Relaxed crystal structures

BaTi3S6 (R-3), relaxed in LDA:
{"group": "R-3", "cell": {"a": 5.803, "c": 22.68}, "sites": [["Ba", "3a", 0, 0, 0], ["Ti", "3b", 0, 0, 0.5], ["Ti", "6c", 0, 0, 0.1666], ["S", "18f", 0.3371, 0.0006, 0.1034]]}
